Relaxed surfaces of K2Ta3Ru8In2Sn5 (P-4m2)

Miller indices refer to the conventional cell with roughly a = 4.5 Å, c = 20.9 Å. A slab's termination, or an adsorbate's site, needn't be the most stable one. Unless it was free, the lattice is the bulk crystal's, which may come from another functional.

A (001) slab (2 In, 2 K, 8 Ru, 5 Sn and 3 Ta atoms), relaxed in r2SCAN+rVV10:
20
Lattice="4.4407 0 0 0 4.4407 0 0 0 34.0525" pbc="T T F"
K 0 2.22 7.857
Sn 2.22 2.22 10.501
Sn 0 0 10.561
Ru 2.22 0 12.283
Ru 0 2.22 12.271
Ta 2.22 2.22 13.76
In 0 0 13.85
Ru 2.22 0 15.468
Ru 0 2.22 15.466
Ta 0 0 17.026
Sn 2.22 2.22 17.026
Ru 2.22 0 18.586
Ru 0 2.22 18.584
In 0 0 20.202
Ta 2.22 2.22 20.293
Ru 2.22 0 21.782
Ru 0 2.22 21.769
Sn 0 0 23.492
Sn 2.22 2.22 23.552
K 2.22 0 26.195
